Relaxed structures from a DFT study of interstitial S at the 1/2⟨111⟩ edge dislocation in W (Im-3m)

They can include metastable forms and reference structures, such as a clean host or a free molecule. Learned potentials proposed many of the starting structures, and made any amorphous part.

The defect in the dipole's cell (SW609), relaxed in PBEsol with the first 429 atoms held:
610
Lattice="39.8148 0 0 0.4843 31.2347 -2.5757 0 0 7.7272" pbc="T T T"
W 19.298 15.622 -1.289
W 0.711 15.689 -1.291
W 3.355 15.82 -1.294
W 16.659 15.759 -1.286
W 6.01 15.929 -1.294
W 14.012 15.882 -1.284
W 8.679 15.984 -1.291
W 11.351 15.967 -1.287
W 0.592 20.234 -1.29
W 3.272 20.339 -1.292
W 16.762 20.297 -1.286
W 5.967 20.417 -1.292
W 11.377 20.444 -1.288
W 14.076 20.389 -1.286
W 8.672 20.455 -1.29
W 0.388 24.712 -1.285
W 3.152 24.807 -1.289
W 16.925 24.777 -1.291
W 5.909 24.88 -1.291
W 8.663 24.918 -1.29
W 11.415 24.911 -1.289
W 14.168 24.861 -1.289
W 40.011 29.091 -1.287
W 3.028 29.21 -1.289
W 17.08 29.177 -1.29
W 5.849 29.31 -1.29
W 14.257 29.289 -1.29
W 8.653 29.368 -1.291
W 11.45 29.361 -1.29
W 5.374 9.097 -0.057
W 7.901 9.272 -0.063
W 0.574 0.068 -0.001
W 17.627 0.074 -0.002
W 3.426 0.197 -0.001
W 14.772 0.211 -0.003
W 6.273 0.311 -0.003
W 11.928 0.324 0
W 9.102 0.365 -0.002
W 26.237 4.12 -0.001
W 31.789 4.123 0.001
W 23.455 4.192 0
W 34.573 4.195 0
W 20.657 4.295 0.002
W 37.372 4.295 -0.003
W 0.37 4.408 -0.006
W 17.84 4.415 0.005
W 3.21 4.536 -0.01
W 14.991 4.553 0.006
W 6.105 4.687 -0.01
W 12.079 4.715 -0.001
W 9.093 4.819 0
W 23.569 8.638 -0.002
W 26.292 8.576 -0.002
W 29.019 8.553 -0.001
W 31.748 8.574 0.001
W 34.474 8.634 0.002
W 20.855 8.729 0.001
W 37.193 8.722 -0.002
W 18.154 8.838 0.008
W 39.901 8.827 -0.008
W 2.76 8.949 -0.023
W 15.489 8.968 0.026
W 10.375 9.293 0.041
W 29.024 13.022 -0.001
W 31.713 13.048 0.002
W 23.664 13.137 -0.005
W 26.338 13.055 -0.004
W 34.39 13.124 0.003
W 37.052 13.234 0.002
W 21.007 13.252 -0.003
W 18.364 13.384 -0.001
W 39.701 13.363 0
W 2.523 13.502 -0.004
W 15.731 13.528 0.002
W 5.157 13.643 -0.005
W 7.801 13.742 -0.004
W 13.098 13.666 0.002
W 10.452 13.753 0
W 18.472 17.949 0.001
W 39.592 17.923 -0.003
W 2.43 18.047 -0.005
W 5.097 18.148 -0.005
W 15.82 18.071 0.002
W 7.779 18.21 -0.003
W 10.468 18.217 0
W 13.151 18.166 0.002
W 2.308 22.552 -0.002
W 5.031 22.632 -0.004
W 15.933 22.578 -0.001
W 7.758 22.681 -0.003
W 10.486 22.687 -0.001
W 13.212 22.651 0
W 2.158 26.983 0
W 16.072 27.02 -0.002
W 4.952 27.076 -0.002
W 7.733 27.134 -0.003
W 10.508 27.145 -0.002
W 13.285 27.104 -0.001
W 38.972 31.217 -0.001
W 12.895 9.13 0.063
W 7.845 6.914 1.249
W 36.509 2.071 1.286
W 19.623 2.152 1.289
W 39.346 2.193 1.285
W 2.385 2.325 1.284
W 16.77 2.29 1.288
W 13.895 2.44 1.286
W 5.261 2.468 1.286
W 8.141 2.579 1.282
W 11.014 2.568 1.288
W 28.098 6.325 1.287
W 30.85 6.332 1.288
W 22.591 6.436 1.289
W 25.346 6.362 1.287
W 33.605 6.383 1.288
W 19.829 6.534 1.292
W 36.365 6.465 1.286
W 17.058 6.646 1.3
W 39.13 6.564 1.281
W 2.091 6.674 1.271
W 4.908 6.789 1.259
W 14.248 6.765 1.31
W 11.331 6.902 1.325
W 25.418 10.831 1.284
W 28.12 10.79 1.286
W 30.826 10.796 1.288
W 33.528 10.847 1.29
W 22.728 10.913 1.284
W 36.219 10.936 1.29
W 20.054 11.022 1.287
W 38.894 11.047 1.287
W 17.401 11.149 1.293
W 1.731 11.175 1.279
W 4.355 11.326 1.27
W 14.775 11.3 1.302
W 6.958 11.479 1.267
W 9.565 11.543 1.288
W 12.173 11.461 1.306
W 22.818 15.442 1.283
W 36.124 15.464 1.291
W 20.178 15.576 1.285
W 38.766 15.598 1.287
W 1.592 15.734 1.284
W 17.539 15.714 1.289
W 14.896 15.844 1.292
W 4.239 15.86 1.281
W 12.24 15.945 1.29
W 6.899 15.955 1.283
W 9.57 15.986 1.287
W 1.483 20.271 1.284
W 17.653 20.261 1.288
W 4.169 20.369 1.283
W 6.868 20.435 1.285
W 12.278 20.431 1.289
W 14.973 20.361 1.29
W 9.574 20.457 1.287
W 1.309 24.746 1.289
W 17.845 24.745 1.283
W 4.072 24.835 1.286
W 15.086 24.836 1.286
W 6.828 24.898 1.285
W 9.58 24.921 1.286
W 12.332 24.899 1.287
W 1.141 29.131 1.288
W 18.025 29.135 1.285
W 3.97 29.246 1.286
W 6.786 29.336 1.285
W 12.383 29.343 1.285
W 15.196 29.255 1.286
W 9.586 29.374 1.285
W 3.644 8.994 2.544
W 6.228 9.16 2.504
W 8.746 9.3 2.54
W 18.579 0.028 2.575
W 1.525 0.112 2.575
W 4.377 0.238 2.574
W 15.724 0.166 2.573
W 7.218 0.338 2.571
W 12.874 0.291 2.574
W 10.042 0.362 2.574
W 32.716 4.143 2.576
W 24.384 4.164 2.575
W 35.505 4.226 2.575
W 21.591 4.258 2.577
W 38.308 4.331 2.572
W 1.313 4.449 2.568
W 18.781 4.373 2.579
W 15.946 4.505 2.583
W 4.167 4.583 2.566
W 7.089 4.737 2.574
W 13.058 4.661 2.581
W 10.076 4.81 2.566
W 24.476 8.614 2.573
W 27.2 8.563 2.574
W 29.928 8.555 2.576
W 32.656 8.59 2.577
W 21.758 8.696 2.575
W 35.381 8.661 2.577
W 19.052 8.8 2.581
W 38.098 8.755 2.572
W 0.982 8.865 2.564
W 16.375 8.921 2.593
W 13.754 9.07 2.625
W 11.222 9.255 2.642
W 27.232 13.038 2.573
W 29.921 13.024 2.576
W 24.554 13.105 2.571
W 32.607 13.068 2.578
W 21.891 13.211 2.572
W 35.28 13.158 2.579
W 19.244 13.339 2.574
W 37.936 13.276 2.577
W 0.766 13.408 2.574
W 16.608 13.479 2.577
W 3.401 13.55 2.571
W 13.976 13.623 2.578
W 6.037 13.683 2.571
W 11.336 13.732 2.577
W 8.685 13.758 2.573
W 37.831 17.834 2.575
W 19.353 17.905 2.576
W 0.66 17.966 2.572
W 16.705 18.033 2.577
W 3.317 18.084 2.57
W 14.043 18.138 2.578
W 5.99 18.174 2.571
W 8.675 18.219 2.573
W 11.364 18.205 2.576
W 0.498 22.487 2.577
W 16.838 22.548 2.574
W 3.215 22.581 2.572
W 14.12 22.63 2.576
W 5.939 22.653 2.572
W 8.667 22.688 2.573
W 11.395 22.68 2.575
W 40.102 26.911 2.577
W 3.09 27.016 2.574
W 17.005 26.986 2.572
W 5.88 27.1 2.573
W 8.658 27.144 2.573
W 11.433 27.137 2.574
W 14.212 27.08 2.574
W 20.015 31.216 2.575
W 3.022 6.712 3.841
W 5.87 6.835 3.829
W 5.223 11.382 3.842
W 7.826 11.514 3.846
W 20.57 2.109 3.864
W 37.454 2.111 3.861
W 0.48 2.236 3.86
W 17.724 2.243 3.864
W 3.342 2.372 3.86
W 14.856 2.39 3.862
W 6.223 2.512 3.862
W 11.973 2.532 3.86
W 9.099 2.584 3.859
W 26.263 6.345 3.862
W 29.015 6.322 3.863
W 31.768 6.345 3.864
W 23.51 6.408 3.863
W 34.524 6.407 3.863
W 20.75 6.499 3.866
W 37.286 6.497 3.86
W 0.238 6.599 3.854
W 17.984 6.607 3.872
W 15.193 6.724 3.884
W 8.96 6.919 3.85
W 12.319 6.864 3.899
W 26.318 10.813 3.861
W 29.022 10.786 3.862
W 31.728 10.808 3.864
W 23.624 10.882 3.859
W 34.427 10.874 3.866
W 20.943 10.983 3.861
W 37.113 10.971 3.865
W 18.283 11.105 3.866
W 39.78 11.088 3.86
W 2.609 11.222 3.852
W 15.648 11.246 3.874
W 13.041 11.413 3.883
W 10.437 11.53 3.874
W 21.058 15.53 3.86
W 37.005 15.508 3.865
W 39.646 15.643 3.862
W 18.419 15.668 3.863
W 2.473 15.778 3.858
W 15.778 15.802 3.867
W 5.124 15.897 3.857
W 13.127 15.916 3.867
W 7.788 15.974 3.86
W 10.46 15.981 3.864
W 18.542 20.222 3.863
W 39.518 20.195 3.863
W 2.377 20.306 3.859
W 15.868 20.331 3.865
W 5.068 20.395 3.859
W 7.77 20.447 3.861
W 13.178 20.412 3.865
W 10.476 20.453 3.863
W 2.231 24.778 3.863
W 16.005 24.808 3.861
W 4.99 24.859 3.861
W 7.746 24.911 3.861
W 10.498 24.919 3.862
W 13.25 24.882 3.862
W 39.063 29.049 3.864
W 18.971 29.092 3.86
W 2.086 29.171 3.863
W 16.137 29.217 3.861
W 4.91 29.28 3.861
W 13.319 29.319 3.861
W 7.72 29.356 3.861
W 10.518 29.371 3.861
W 16.676 0.12 5.149
W 5.325 0.277 5.149
W 13.822 0.253 5.149
W 8.161 0.356 5.148
W 36.438 4.259 5.149
W 39.246 4.369 5.146
W 2.259 4.491 5.142
W 5.133 4.634 5.141
W 11.078 4.768 5.137
W 25.384 8.593 5.149
W 39.001 8.79 5.146
W 1.873 8.905 5.135
W 4.513 9.043 5.108
W 7.064 9.223 5.073
W 28.128 13.027 5.149
W 25.445 13.078 5.147
W 22.777 13.173 5.147
W 20.125 13.295 5.148
W 1.645 13.455 5.149
W 4.278 13.598 5.146
W 6.918 13.717 5.147
W 38.711 17.879 5.149
W 1.544 18.008 5.147
W 4.206 18.118 5.146
W 6.884 18.195 5.147
W 17.742 22.515 5.148
W 4.122 22.608 5.147
W 6.848 22.669 5.148
W 17.939 26.949 5.147
W 6.806 27.119 5.148
W 9.583 27.148 5.149
W 15.141 27.052 5.149
W 39.438 0.025 5.15
W 2.475 0.155 5.151
W 10.984 0.347 5.151
W 25.311 4.14 5.151
W 30.863 4.108 5.152
W 22.524 4.224 5.152
W 33.644 4.167 5.151
W 19.72 4.334 5.154
W 16.896 4.459 5.158
W 14.028 4.606 5.156
W 8.095 4.783 5.159
W 28.11 8.556 5.15
W 30.838 8.562 5.152
W 33.565 8.611 5.153
W 22.663 8.666 5.15
W 36.287 8.69 5.151
W 19.952 8.763 5.154
W 17.263 8.878 5.163
W 14.616 9.017 5.187
W 12.057 9.2 5.225
W 9.556 9.3 5.156
W 30.817 13.033 5.152
W 33.499 13.094 5.154
W 36.167 13.195 5.154
W 38.819 13.319 5.152
W 17.486 13.431 5.151
W 14.854 13.577 5.154
W 12.218 13.703 5.154
W 9.568 13.762 5.15
W 20.233 17.86 5.15
W 17.589 17.992 5.153
W 14.932 18.106 5.154
W 9.572 18.221 5.15
W 12.259 18.189 5.153
W 1.403 22.52 5.151
W 15.027 22.606 5.151
W 9.577 22.69 5.15
W 12.304 22.668 5.151
W 1.223 26.947 5.152
W 4.022 27.047 5.15
W 12.358 27.123 5.15
W 38.021 31.173 5.15
W 35.567 2.032 6.438
W 21.515 2.067 6.44
W 18.675 2.197 6.44
W 38.399 2.151 6.436
W 1.431 2.28 6.436
W 15.814 2.339 6.439
W 4.301 2.42 6.437
W 12.933 2.49 6.436
W 7.182 2.55 6.436
W 10.057 2.582 6.439
W 27.181 6.332 6.438
W 29.933 6.325 6.439
W 24.428 6.383 6.439
W 32.686 6.362 6.44
W 35.444 6.435 6.438
W 21.671 6.467 6.441
W 38.208 6.53 6.435
W 1.163 6.636 6.426
W 18.907 6.569 6.446
W 3.961 6.749 6.413
W 6.849 6.882 6.393
W 27.219 10.799 6.437
W 29.924 10.788 6.439
W 32.629 10.825 6.441
W 21.835 10.947 6.436
W 24.52 10.855 6.435
W 35.324 10.903 6.442
W 38.005 11.008 6.439
W 0.849 11.131 6.433
W 19.167 11.063 6.44
W 16.523 11.196 6.447
W 3.483 11.273 6.424
W 6.089 11.435 6.417
W 8.694 11.537 6.429
W 35.241 15.422 6.443
W 21.938 15.485 6.435
W 37.886 15.553 6.44
W 16.128 6.685 6.456
W 13.293 6.811 6.466
W 10.273 6.922 6.451
W 13.906 11.357 6.457
W 11.304 11.501 6.455
W 27.287 19.748 -1.294
W 29.908 19.689 -1.282
W 32.517 19.8 -1.283
W 24.681 19.882 -1.288
W 22.062 20.04 -1.285
W 35.124 19.965 -1.287
W 37.754 20.107 -1.289
W 19.423 20.177 -1.286
W 31.884 24.346 -1.29
W 25.208 24.426 -1.269
W 34.695 24.492 -1.282
W 22.423 24.559 -1.285
W 37.457 24.606 -1.287
W 19.672 24.675 -1.29
W 28.54 28.647 -1.295
W 31.43 28.708 -1.312
W 25.649 28.768 -1.271
W 34.313 28.838 -1.299
W 22.765 28.92 -1.282
W 37.176 28.971 -1.29
W 19.914 29.053 -1.288
W 28.243 24.317 -1.206
W 30.559 26.501 -0.077
W 29.012 4.094 -0.001
W 26.376 17.536 0
W 29.026 17.48 0.001
W 31.683 17.516 -0.002
W 34.322 17.641 0
W 23.74 17.666 0.002
W 21.109 17.809 0.001
W 36.954 17.784 -0.001
W 29.034 21.936 -0.012
W 31.553 21.995 0.032
W 26.524 22.053 -0.015
W 23.954 22.217 -0.004
W 34.108 22.192 0.013
W 36.743 22.332 0.002
W 21.314 22.362 0
W 39.419 22.448 0.001
W 18.635 22.477 -0.001
W 27.474 26.47 0.037
W 33.517 26.628 -0.011
W 24.523 26.664 0.004
W 21.679 26.793 0.001
W 36.365 26.761 -0.001
W 18.867 26.914 -0.003
W 39.172 26.876 0.001
W 27.612 30.888 0
W 30.434 30.883 -0.003
W 24.77 30.996 0.005
W 33.273 30.974 -0.007
W 21.916 31.13 0.004
W 36.124 31.095 -0.005
W 30.179 24.233 1.061
W 25.279 1.924 1.288
W 28.077 1.867 1.286
W 30.872 1.886 1.285
W 22.458 2.029 1.289
W 33.684 1.965 1.286
W 25.469 15.326 1.285
W 28.136 15.26 1.287
W 30.808 15.267 1.288
W 33.474 15.342 1.291
W 28.159 19.701 1.28
W 30.78 19.71 1.293
W 25.55 19.832 1.287
W 33.387 19.855 1.293
W 22.938 19.992 1.289
W 35.998 20.015 1.287
W 20.306 20.134 1.289
W 38.637 20.15 1.286
W 26.121 24.368 1.252
W 32.872 24.402 1.298
W 23.357 24.519 1.285
W 35.625 24.53 1.291
W 20.587 24.638 1.286
W 38.373 24.643 1.29
W 29.498 28.64 1.283
W 26.611 28.71 1.298
W 32.39 28.741 1.27
W 23.725 28.866 1.298
W 35.272 28.885 1.279
W 20.862 29.009 1.289
W 38.123 29.013 1.287
W 31.585 26.523 2.547
W 27.163 4.105 2.575
W 29.936 4.098 2.575
W 27.259 17.509 2.577
W 29.914 17.479 2.578
W 24.618 17.62 2.577
W 32.563 17.555 2.576
W 35.199 17.689 2.576
W 21.986 17.761 2.576
W 29.879 21.875 2.577
W 27.349 21.968 2.562
W 32.398 22.083 2.6
W 24.805 22.168 2.567
W 34.982 22.242 2.585
W 22.193 22.316 2.573
W 19.53 22.44 2.574
W 37.63 22.372 2.578
W 28.507 26.401 2.563
W 25.489 26.589 2.588
W 34.476 26.679 2.574
W 22.618 26.752 2.574
W 37.3 26.801 2.576
W 19.801 26.877 2.573
W 28.553 30.867 2.574
W 31.376 30.9 2.572
W 25.721 30.952 2.579
W 34.223 31.011 2.568
W 22.869 31.084 2.581
W 37.075 31.136 2.572
S 28.873 24.005 2.984
W 33.353 28.789 3.849
W 26.214 1.898 3.864
W 29.009 1.866 3.862
W 31.808 1.907 3.862
W 23.4 1.992 3.865
W 34.625 2 3.862
W 26.355 15.297 3.861
W 29.025 15.255 3.864
W 31.699 15.285 3.865
W 23.7 15.398 3.859
W 34.359 15.38 3.867
W 29.029 19.686 3.873
W 26.416 19.783 3.853
W 31.645 19.759 3.869
W 23.809 19.939 3.864
W 34.251 19.916 3.865
W 21.186 20.09 3.865
W 36.873 20.062 3.864
W 31.014 24.291 3.898
W 33.786 24.45 3.873
W 24.207 24.469 3.873
W 21.494 24.599 3.859
W 36.541 24.57 3.868
W 18.754 24.711 3.861
W 39.291 24.678 3.865
W 30.46 28.642 3.853
W 27.577 28.659 3.859
W 24.687 28.811 3.873
W 36.224 28.93 3.859
W 21.814 28.963 3.867
W 26.843 24.289 3.969
W 33.442 17.598 5.149
W 25.66 22.089 5.148
W 32.544 26.576 5.142
W 29.493 30.867 5.146
W 32.324 30.935 5.143
W 35.172 31.052 5.145
W 28.087 4.096 5.151
W 28.14 17.488 5.152
W 30.797 17.495 5.153
W 25.496 17.575 5.154
W 22.863 17.713 5.152
W 36.075 17.737 5.151
W 28.201 21.937 5.156
W 30.704 21.951 5.205
W 33.242 22.139 5.17
W 23.072 22.266 5.151
W 35.854 22.29 5.157
W 20.423 22.401 5.152
W 38.522 22.411 5.153
W 29.494 26.41 5.159
W 26.467 26.556 5.195
W 23.563 26.708 5.161
W 35.419 26.723 5.151
W 20.737 26.836 5.151
W 38.238 26.838 5.152
W 26.668 30.916 5.151
W 23.821 31.039 5.157
W 20.964 31.175 5.153
W 27.147 1.879 6.438
W 29.94 1.872 6.437
W 32.745 1.935 6.436
W 24.34 1.955 6.439
W 27.245 15.275 6.438
W 29.917 15.256 6.439
W 32.587 15.312 6.442
W 24.583 15.36 6.435

The defect in the perfect supercell (SW216), relaxed in PBEsol with the first 30 atoms held:
217
Lattice="21.8559 0 0 10.9279 20.0759 3.8636 0 0 7.7272" pbc="T T T"
W 13.66 0 0
W 12.749 2.231 1.288
W 12.749 6.692 1.288
W 11.839 0 2.576
W 11.839 13.384 2.576
W 14.571 13.384 2.576
W 13.66 11.153 3.864
W 19.124 15.615 3.864
W 30.052 15.615 3.864
W 12.749 0 5.152
W 12.749 4.461 5.152
W 12.749 8.923 5.152
W 10.017 13.384 5.152
W 12.749 13.384 5.152
W 15.481 13.384 5.152
W 20.945 17.845 5.152
W 23.677 17.845 5.152
W 26.409 17.845 5.152
W 11.839 11.153 6.439
W 17.303 15.615 6.439
W 28.231 15.615 6.439
W 10.928 13.384 7.727
W 13.66 13.384 7.727
W 21.856 17.845 7.727
W 24.588 17.845 7.727
W 12.749 11.153 9.015
W 18.213 15.615 9.015
W 29.141 15.615 9.015
W 22.767 17.845 10.303
W 25.499 17.845 10.303
W 16.391 -0.002 0
W 1.8 2.134 1.348
W 7.322 2.214 1.31
W 10.034 2.225 1.297
W 15.479 2.227 1.286
W 18.208 2.228 1.286
W 20.93 2.208 1.299
W 4.586 6.677 1.323
W 7.304 6.696 1.306
W 10.026 6.694 1.296
W 23.685 6.733 1.34
W 4.625 2.143 1.353
W 20.004 8.948 2.549
W 17.3 -0.001 2.577
W 6.412 4.448 2.618
W 22.777 4.426 2.576
W 9.128 4.459 2.59
W 11.845 4.461 2.58
W 14.567 4.458 2.573
W 17.291 4.461 2.566
W 20.025 4.46 2.555
W 6.378 8.924 2.578
W 9.108 8.925 2.581
W 11.837 8.925 2.577
W 14.56 8.926 2.571
W 17.28 8.934 2.56
W 25.507 8.938 2.562
W 22.747 8.975 2.555
W 9.106 13.383 2.576
W 3.694 4.448 2.697
W 21.804 6.705 3.747
W 19.087 6.706 3.825
W 19.101 11.181 3.846
W 21.847 11.195 3.845
W 24.599 11.19 3.843
W 2.752 2.178 3.888
W 5.495 2.205 3.893
W 8.218 2.22 3.882
W 10.939 2.228 3.87
W 13.662 2.228 3.863
W 16.39 2.228 3.86
W 19.121 2.23 3.864
W 21.848 2.216 3.881
W 5.473 6.693 3.888
W 8.207 6.693 3.876
W 10.931 6.695 3.868
W 13.654 6.693 3.861
W 16.37 6.694 3.852
W 24.578 6.728 3.868
W 8.199 11.155 3.864
W 10.93 11.156 3.865
W 16.379 11.16 3.857
W 27.325 11.164 3.856
W 10.926 15.607 3.867
W 13.658 15.606 3.868
W 16.392 15.609 3.866
W 21.858 15.623 3.861
W 24.592 15.623 3.86
W 27.323 15.619 3.862
W 13.67 20.03 3.883
W 16.413 20.043 3.877
W 10.921 20.054 3.876
W 19.142 20.062 3.874
W 21.864 20.072 3.867
W 30.047 20.071 3.867
W 23.669 4.42 5.104
W 15.473 4.459 5.146
W 18.194 4.458 5.136
W 20.913 4.476 5.12
W 15.465 8.928 5.144
W 18.177 8.94 5.132
W 26.425 8.946 5.144
W 20.874 9.01 5.091
W 23.698 9.02 5.095
W 18.207 13.393 5.147
W 20.94 13.404 5.143
W 23.681 13.406 5.143
W 26.415 13.395 5.146
W 18.213 -0.001 5.155
W 4.603 4.43 5.209
W 7.317 4.457 5.173
W 10.031 4.461 5.159
W 7.29 8.926 5.156
W 10.02 8.926 5.154
W 7.288 13.386 5.15
W 10.011 17.835 5.158
W 12.746 17.824 5.162
W 15.486 17.825 5.162
W 18.22 17.837 5.157
W 29.139 17.844 5.154
W 22.446 7.063 6.199
W 3.691 2.13 6.429
W 11.847 2.229 6.442
W 14.572 2.228 6.438
W 17.297 2.227 6.436
W 20.035 2.228 6.439
W 3.702 6.727 6.441
W 9.123 6.694 6.449
W 11.838 6.694 6.442
W 14.557 6.695 6.434
W 17.259 6.694 6.425
W 19.917 6.709 6.41
W 6.379 11.159 6.438
W 9.108 11.155 6.441
W 14.562 11.157 6.437
W 17.285 11.167 6.431
W 20.014 11.186 6.428
W 22.757 11.2 6.423
W 25.506 11.175 6.43
W 9.104 15.611 6.442
W 11.835 15.607 6.444
W 14.569 15.606 6.443
W 20.035 15.62 6.438
W 22.768 15.623 6.436
W 25.501 15.622 6.437
W 20.048 20.069 6.447
W 25.497 20.074 6.439
W 30.957 20.066 6.45
W 6.417 2.198 6.464
W 9.13 2.223 6.451
W 22.781 2.186 6.459
W 6.407 6.702 6.452
W 11.828 20.04 6.463
W 14.58 20.035 6.461
W 17.326 20.049 6.459
S 23.678 5.578 7.086
W 21.798 4.427 7.73
W 8.24 4.459 7.744
W 10.941 4.459 7.734
W 13.66 4.459 7.726
W 16.376 4.459 7.72
W 19.092 4.452 7.718
W 5.464 8.925 7.731
W 8.201 8.926 7.733
W 10.927 8.926 7.73
W 13.651 8.925 7.726
W 16.368 8.93 7.718
W 19.082 8.956 7.705
W 21.808 9.024 7.741
W 24.574 8.968 7.712
W 8.197 13.384 7.728
W 16.387 13.389 7.725
W 19.116 13.4 7.722
W 21.853 13.406 7.72
W 24.591 13.398 7.719
W 27.323 13.391 7.723
W 10.925 17.83 7.738
W 13.659 17.823 7.738
W 16.399 17.826 7.735
W 19.132 17.837 7.733
W 27.321 17.847 7.728
W 30.049 17.842 7.732
W 5.582 4.444 7.761
W 3.053 4.09 7.971
W 15.467 6.692 9.009
W 18.182 6.697 8.996
W 20.896 6.723 8.962
W 7.286 11.154 9.014
W 10.018 11.156 9.016
W 15.47 11.159 9.01
W 18.194 11.171 9.007
W 20.925 11.198 9.011
W 23.678 11.186 9.004
W 26.412 11.16 9.007
W 10.013 15.609 9.019
W 12.747 15.605 9.02
W 15.481 15.608 9.018
W 20.946 15.622 9.013
W 23.68 15.624 9.011
W 26.413 15.62 9.012
W 12.749 20.044 9.029
W 15.501 20.032 9.022
W 18.232 20.058 9.025
W 20.956 20.07 9.021
W 26.409 20.074 9.015
W 31.87 20.069 9.026
W 17.295 13.392 10.298
W 20.027 13.403 10.296
W 22.768 13.407 10.294
W 25.502 13.4 10.294
W 28.234 13.388 10.3
W 11.835 17.831 10.313
W 14.573 17.823 10.312
W 17.311 17.83 10.31
W 20.04 17.841 10.306
W 28.23 17.845 10.303
W 30.96 17.839 10.308
